Relaxed surfaces of PdAlO2 (R-3m)

Miller indices refer to the conventional cell with roughly a = 2.8 Å, c = 17.8 Å. A slab's termination, or an adsorbate's site, needn't be the most stable one. Unless it was free, the lattice is the bulk crystal's, which may come from another functional.

A (01-12) slab (7 Al, 14 O and 7 Pd atoms), relaxed in r2SCAN:
28
Lattice="2.83 0 0 0 6.1945 0 0 0 29.5342" pbc="T T F"
O 0 2.955 7.156
Pd 0 4.904 7.715
Al 1.415 2.011 7.753
O 0 0.732 8.134
O 1.415 2.313 9.569
Al 0 1.151 10.028
Pd 1.415 4.268 10.073
O 1.415 0.025 10.562
O 0 1.649 11.871
Al 1.415 0.518 12.405
Pd 0 3.607 12.408
O 0 5.566 12.934
O 1.415 1.005 14.235
Pd 1.415 2.962 14.767
Al 0 6.059 14.767
O 1.415 4.919 15.299
O 0 0.358 16.6
Pd 0 2.317 17.126
Al 1.415 5.406 17.129
O 0 4.276 17.663
O 1.415 5.899 18.972
Pd 1.415 1.657 19.461
Al 0 4.774 19.506
O 1.415 3.611 19.965
O 0 5.192 21.4
Pd 0 1.021 21.819
Al 1.415 3.913 21.781
O 0 2.969 22.378
